Relaxed point defects in Nb9PO25 (I-4)

Each is one defect in a periodic cell, named by the atoms that it adds and removes. Nearby atoms may have rearranged, and its site needn't be the most stable one. Unless it was free, the lattice is the bulk crystal's, which may come from another functional.

P in place of one O atom (Nb27O74P4, charge +5), loosely relaxed in r2SCAN:
105
Lattice="0 0 -11.4697 7.8355 -7.8355 -5.7348 -7.8355 -7.8355 -5.7348" pbc="T T T"
O -0.838 -13.892 -19.166
Nb -1.724 -12.297 -19.167
O 2.76 -12.22 -19.098
O 0.112 -11.325 -19.136
Nb 1.729 -10.572 -19.141
O -4.311 -10.699 -17.282
O -0.792 -8.888 -17.31
O -1.795 -11.757 -17.232
O 2.235 -10.299 -17.198
Nb -2.634 -9.776 -17.188
Nb 4.42 -9.481 -17.198
O 6.046 -8.692 -17.211
O -3.556 -8.096 -17.185
O 0.118 -11.326 -15.375
Nb -1.696 -12.297 -15.276
Nb 1.746 -10.58 -15.339
O -2.398 -10.126 -15.311
O 3.874 -9.638 -15.265
O -3.889 -6.022 -15.305
O 2.38 -5.599 -15.312
O -0.848 -13.902 -15.23
O 2.779 -12.217 -15.204
O 1.093 -8.638 -15.179
O -1.019 -7.186 -15.173
Nb -1.67 -5.352 -15.249
P 0.058 -7.922 -14.321
Nb 4.318 -9.333 -13.456
O -0.689 -8.946 -13.47
O 6.003 -8.738 -13.504
O 0.761 -6.836 -13.509
O 4.341 -5.165 -13.47
O -1.775 -11.716 -13.401
O -4.358 -10.559 -13.427
Nb -2.651 -9.595 -13.365
O -3.348 -7.926 -13.421
Nb -4.408 -6.142 -13.361
O -2.282 -5.266 -13.404
O 1.777 -3.974 -13.405
O 2.225 -10.349 -13.312
Nb -7.801 -7.844 -13.339
O -6.011 -7.042 -13.296
Nb 2.609 -5.983 -13.341
O 3.391 -7.72 -13.119
O -0.941 -13.877 -11.469
Nb -1.795 -12.253 -11.486
O 0.176 -11.364 -11.48
Nb 1.546 -10.24 -11.492
O -2.408 -10.075 -11.493
O 3.825 -9.921 -11.454
O 7.575 -7.922 -11.456
O -3.849 -6.063 -11.457
O 2.332 -5.55 -11.494
Nb -1.793 -5.041 -11.492
O -0.174 -4.25 -11.51
Nb 1.689 -3.353 -11.487
O 1.046 -1.656 -11.463
Nb 0.015 -15.581 -11.439
O 0.953 -8.43 -11.388
O -2.851 -3.451 -11.409
O -1.112 -6.971 -11.336
P -0.098 -7.707 -10.476
O 3.35 -7.725 -9.764
O -0.765 -8.831 -9.693
O -1.792 -11.709 -9.587
O -4.377 -10.556 -9.637
O 2.206 -10.347 -9.608
O -6.012 -7.023 -9.647
O 0.696 -6.73 -9.629
Nb -4.393 -6.138 -9.563
Nb 2.629 -5.97 -9.553
O 4.344 -5.14 -9.619
O 1.781 -3.957 -9.583
Nb -2.666 -9.595 -9.533
Nb 4.325 -9.327 -9.463
Nb -7.774 -7.851 -9.538
O -2.28 -5.279 -9.515
O -0.028 -0.09 -9.547
O 5.988 -8.694 -9.418
O -3.396 -7.939 -9.442
O -2.397 -10.133 -7.683
O 3.88 -9.659 -7.654
O 2.391 -5.604 -7.677
Nb -1.679 -5.298 -7.703
O -0.154 -4.389 -7.729
O -3.884 -6.014 -7.598
Nb 1.733 -3.407 -7.645
O 0.823 -1.831 -7.589
O 1.029 -8.639 -7.544
O -1.041 -7.137 -7.547
O -2.74 -3.47 -7.084
P 0.009 -7.901 -6.686
O 0.716 -6.832 -5.853
O 4.297 -5.078 -5.802
O 1.722 -4.008 -5.759
O 3.399 -7.723 -5.713
O -6.134 -6.621 -5.724
Nb -4.327 -6.387 -5.728
Nb 2.61 -6.082 -5.71
O -2.241 -5.449 -5.708
P -3.501 -3.732 -5.706
O -2.764 -3.462 -4.323
Nb 1.727 -3.421 -3.862
O 0.789 -1.853 -3.879
O -0.16 -4.424 -3.776
O -0.006 -0.095 -1.9

P in place of one O atom (Nb27O74P4, charge +7), loosely relaxed in r2SCAN:
105
Lattice="0 0 -11.4697 7.8355 -7.8355 -5.7348 -7.8355 -7.8355 -5.7348" pbc="T T T"
O -0.807 -13.972 -19.383
Nb -1.649 -12.344 -19.209
O 2.711 -12.219 -19.111
Nb 1.734 -10.522 -19.125
O 0.09 -11.291 -18.984
O -0.949 -8.682 -17.271
O -1.895 -11.581 -17.239
O 2.277 -10.246 -17.176
Nb -2.527 -9.754 -17.164
Nb 4.312 -9.583 -17.177
P -5.44 -8.853 -16.972
O 6.118 -8.765 -16.963
O -4.675 -10.137 -16.599
O -6.259 -7.857 -16.112
O -0.936 -13.929 -15.43
O 0.088 -11.288 -15.421
Nb -1.698 -12.294 -15.251
Nb 1.712 -10.492 -15.292
O -2.377 -10.013 -15.277
O 3.823 -9.612 -15.268
O -3.899 -6.238 -15.306
O 2.461 -5.536 -15.341
O 2.718 -12.176 -15.237
O 0.983 -8.604 -15.196
O -1.03 -7.04 -15.173
P 0.002 -7.805 -14.328
O 6.073 -8.698 -13.689
O -4.333 -10.601 -13.488
O 0.801 -6.777 -13.521
O -1.729 -11.824 -13.375
Nb 4.421 -9.549 -13.394
O -0.768 -8.801 -13.443
O -6.122 -7.01 -13.373
Nb -4.498 -6.152 -13.41
Nb 2.718 -6.089 -13.432
O -2.326 -5.443 -13.379
O 1.962 -3.93 -13.392
O 2.26 -10.264 -13.344
Nb -2.641 -9.557 -13.321
O 3.48 -7.709 -13.34
O 4.419 -5.12 -13.322
O -0.029 -15.224 -13.24
O -3.487 -7.986 -13.236
O 1.224 -1.627 -12.052
O -0.293 -4.128 -11.633
O 0.121 -11.235 -11.508
Nb 1.717 -10.417 -11.483
O -2.403 -10.157 -11.471
O -3.891 -6.004 -11.475
O 2.335 -5.563 -11.507
Nb -1.925 -5.208 -11.511
Nb 1.499 -3.744 -11.517
O 2.549 -12.338 -11.402
Nb -1.734 -12.188 -11.434
O 3.922 -9.623 -11.443
O 1.048 -8.542 -11.359
O -0.91 -6.915 -11.351
O -2.787 -3.453 -11.438
O -0.745 -13.832 -10.956
P 0.048 -7.764 -10.49
O -4.328 -10.561 -9.674
O -0.785 -8.785 -9.706
O 4.32 -4.971 -9.722
O -3.476 -7.93 -9.607
O -6.117 -6.969 -9.588
O 0.827 -6.804 -9.601
Nb -4.497 -6.095 -9.555
O -2.296 -5.379 -9.577
O 1.654 -4.001 -9.604
O -1.763 -11.64 -9.511
O 2.233 -10.251 -9.532
Nb 4.397 -9.586 -9.532
Nb -2.658 -9.515 -9.527
O 3.531 -7.683 -9.509
Nb 2.739 -6.075 -9.505
O 6.066 -8.771 -9.305
O 0.861 -1.742 -7.945
Nb -1.73 -5.106 -7.752
O -3.902 -6.046 -7.66
O 2.475 -5.515 -7.658
O -0.125 -4.339 -7.699
Nb 1.754 -3.386 -7.693
O -2.632 -9.997 -7.613
O 3.839 -9.617 -7.609
O -1.068 -7.019 -7.564
O 0.906 -8.65 -7.478
O -2.775 -3.479 -7.549
Nb -0.036 -0.093 -7.452
P -0.045 -7.757 -6.709
O -4.257 -8.035 -6.04
O 0.749 -6.768 -5.864
O 4.426 -5.113 -5.765
O 1.74 -3.866 -5.77
O 3.502 -7.664 -5.737
Nb 7.598 -7.702 -5.733
Nb 2.666 -6.077 -5.741
Nb -4.151 -5.89 -5.735
O -2.257 -5.383 -5.714
O -0.153 -0.194 -5.665
Nb 1.788 -3.39 -3.854
Nb -1.691 -5.132 -3.762
O -2.832 -3.544 -3.794
O -0.105 -4.325 -3.708
Nb -0.031 -0.067 -3.694
O 0.892 -1.749 -3.611

P in place of one O atom (Nb27O74P4, charge -1), loosely relaxed in r2SCAN:
105
Lattice="0 0 -11.4697 7.8355 -7.8355 -5.7348 -7.8355 -7.8355 -5.7348" pbc="T T T"
O -0.006 -15.514 -21.038
O 0.119 -11.284 -19.158
O -0.873 -13.882 -19.092
Nb -1.806 -12.304 -19.13
O 2.721 -12.221 -19.084
Nb 1.732 -10.512 -19.138
O -4.37 -10.475 -17.278
O -0.673 -8.95 -17.327
O -0.046 -15.622 -17.21
O -1.813 -11.719 -17.219
O 2.211 -10.26 -17.185
Nb -2.591 -9.613 -17.181
Nb 4.375 -9.485 -17.191
O 6.006 -8.617 -17.207
O -3.333 -7.965 -17.176
O -0.866 -13.889 -15.33
Nb -1.794 -12.308 -15.305
O 0.119 -11.293 -15.314
Nb 1.724 -10.505 -15.306
O -2.4 -10.095 -15.306
O 3.865 -9.661 -15.294
O -1.172 -7.171 -15.268
O -3.877 -6.094 -15.279
O 2.42 -5.598 -15.306
O 2.707 -12.228 -15.234
O 0.997 -8.588 -15.162
P -0.084 -7.813 -14.405
O 0.593 -6.636 -13.693
O 3.568 -7.691 -13.572
O 6.091 -8.771 -13.461
O -0.006 -15.516 -13.385
O -1.76 -11.709 -13.4
O -4.339 -10.601 -13.432
O 2.29 -10.285 -13.369
Nb -2.645 -9.602 -13.356
Nb 4.447 -9.594 -13.395
O -0.746 -8.814 -13.445
O -6.001 -7.034 -13.364
Nb -4.404 -6.122 -13.38
O -2.257 -5.41 -13.38
O 4.309 -5.126 -13.401
O 1.778 -3.985 -13.393
O -3.442 -7.989 -13.338
Nb 2.552 -6.215 -13.282
O -0.736 -13.788 -11.477
Nb -1.7 -12.247 -11.488
O 0.122 -11.133 -11.487
Nb 1.832 -10.579 -11.482
O -2.415 -10.088 -11.487
O -3.882 -6.033 -11.461
O 2.544 -5.405 -11.456
Nb -1.788 -5.066 -11.517
O -0.126 -4.368 -11.54
Nb 1.763 -3.416 -11.485
O 0.795 -1.807 -11.481
Nb 0.009 -0.02 -11.474
O 2.842 -12.221 -11.411
O 4.014 -9.573 -11.445
P 1.676 -8.04 -11.428
O -2.772 -3.428 -11.403
O -1.203 -7.001 -11.338
P -0.093 -7.573 -10.449
O -0.693 -8.803 -9.738
O -1.778 -11.716 -9.576
O -4.332 -10.564 -9.602
Nb -7.786 -7.865 -9.558
O -5.97 -7.063 -9.596
Nb 2.586 -6.224 -9.597
Nb -4.39 -6.11 -9.56
O 4.314 -5.12 -9.577
O 1.762 -3.935 -9.589
O 2.273 -10.25 -9.534
Nb -2.602 -9.59 -9.539
Nb 4.452 -9.55 -9.517
O 6.115 -8.78 -9.503
O -3.387 -7.974 -9.527
O 0.47 -6.477 -9.496
O -2.274 -5.371 -9.541
O 3.632 -7.68 -9.231
O -2.388 -10.09 -7.671
O 2.356 -5.596 -7.673
Nb -1.73 -5.208 -7.682
Nb 1.752 -3.465 -7.684
O 0.874 -1.824 -7.685
Nb 0.024 -0.029 -7.655
O 3.885 -9.688 -7.598
O 1.05 -8.557 -7.581
O -3.863 -6.095 -7.637
O -0.149 -4.363 -7.613
O -2.768 -3.518 -7.608
O -1.082 -7.134 -7.471
P 0.02 -7.858 -6.685
O 0.741 -6.824 -5.824
O 4.395 -5.128 -5.802
O 1.818 -3.959 -5.75
O 3.397 -7.701 -5.711
O -5.971 -7.061 -5.748
Nb -4.369 -6.182 -5.734
Nb 2.65 -6.044 -5.724
O -2.25 -5.397 -5.729
Nb -1.752 -5.171 -3.863
O -0.129 -4.406 -3.898
Nb 1.778 -3.463 -3.814
O 0.869 -1.842 -3.781
O -2.765 -3.506 -3.75

P in place of one O atom (Nb27O74P4, charge +6, atomic moments summing to 0.6 μB), loosely relaxed in r2SCAN:
105
Lattice="0 0 -11.4697 7.8355 -7.8355 -5.7348 -7.8355 -7.8355 -5.7348" pbc="T T T"
Nb -0.013 -15.593 -22.791
O -0.815 -13.893 -19.201
Nb -1.721 -12.316 -19.194
O 0.108 -11.33 -19.154
Nb 1.729 -10.59 -19.154
O 2.762 -12.234 -19.138
O -4.301 -10.707 -17.288
O -0.76 -8.938 -17.302
O -1.783 -11.796 -17.238
O 2.218 -10.32 -17.211
Nb -2.592 -9.852 -17.191
Nb 4.404 -9.477 -17.208
O 6.037 -8.697 -17.201
O -3.505 -8.138 -17.198
O 0.113 -11.331 -15.371
Nb -1.692 -12.319 -15.265
Nb 1.746 -10.599 -15.344
O -2.399 -10.148 -15.307
O 3.857 -9.627 -15.282
O -3.88 -5.988 -15.349
O 2.382 -5.585 -15.323
O -0.825 -13.906 -15.186
O 2.783 -12.225 -15.197
O 1.111 -8.648 -15.174
O -1.028 -7.218 -15.209
Nb -1.661 -5.391 -15.195
P 0.064 -7.935 -14.335
Nb 4.281 -9.289 -13.477
O -0.683 -8.95 -13.476
O 5.963 -8.672 -13.493
O -3.331 -7.911 -13.468
O 0.735 -6.818 -13.541
O 4.342 -5.19 -13.475
O -1.781 -11.712 -13.401
O -4.375 -10.526 -13.421
Nb -2.648 -9.591 -13.369
Nb -4.43 -6.167 -13.365
Nb 2.589 -5.957 -13.35
O -2.288 -5.272 -13.401
O 1.773 -3.96 -13.416
O 2.254 -10.361 -13.302
O -6.017 -7.07 -13.291
O 3.33 -7.717 -13.1
O -0.901 -13.862 -11.47
Nb -1.788 -12.253 -11.495
O 0.179 -11.325 -11.485
Nb 1.551 -10.209 -11.496
O -2.415 -10.065 -11.498
O 3.918 -9.968 -11.463
O -3.881 -6.076 -11.465
O 2.309 -5.535 -11.501
Nb -1.792 -5.023 -11.492
O -0.182 -4.23 -11.51
Nb 1.693 -3.34 -11.495
O 1.053 -1.65 -11.45
O 0.95 -8.4 -11.387
O 7.553 -7.902 -11.409
O -1.127 -6.96 -11.359
O -2.877 -3.455 -11.426
P -0.114 -7.683 -10.485
O 3.289 -7.721 -9.802
O -0.778 -8.809 -9.702
O -1.801 -11.705 -9.601
O -4.395 -10.522 -9.65
O 2.233 -10.361 -9.635
O -6.019 -7.045 -9.62
O 0.655 -6.695 -9.625
Nb -4.413 -6.157 -9.569
Nb 2.609 -5.945 -9.56
O 4.344 -5.164 -9.621
O 1.783 -3.944 -9.586
Nb -2.665 -9.589 -9.535
Nb 4.29 -9.28 -9.46
O -2.288 -5.29 -9.538
O -0.029 -0.112 -9.505
O 5.947 -8.628 -9.397
Nb -7.785 -7.873 -9.414
O -3.388 -7.925 -9.404
Nb -1.663 -5.334 -7.76
O -0.141 -4.435 -7.751
O -2.389 -10.151 -7.696
O 3.855 -9.645 -7.658
O 2.387 -5.594 -7.682
O 1.02 -8.645 -7.568
O -3.883 -5.97 -7.569
Nb 1.73 -3.396 -7.648
O 0.766 -1.853 -7.57
O -1.084 -7.16 -7.481
Nb 0.003 -0.022 -7.485
O -2.651 -3.422 -7.169
P 0.019 -7.931 -6.673
O 0.72 -6.851 -5.852
O 4.308 -5.087 -5.81
O 1.707 -4.013 -5.767
O 3.391 -7.723 -5.724
O -6.112 -6.69 -5.714
Nb -4.316 -6.487 -5.736
Nb 2.611 -6.077 -5.72
O -2.325 -5.217 -5.718
P -3.178 -3.669 -5.715
O -2.666 -3.411 -4.264
Nb 1.724 -3.413 -3.88
O 0.732 -1.878 -3.911
O -0.155 -4.468 -3.761
O 0.009 -0.141 -1.853
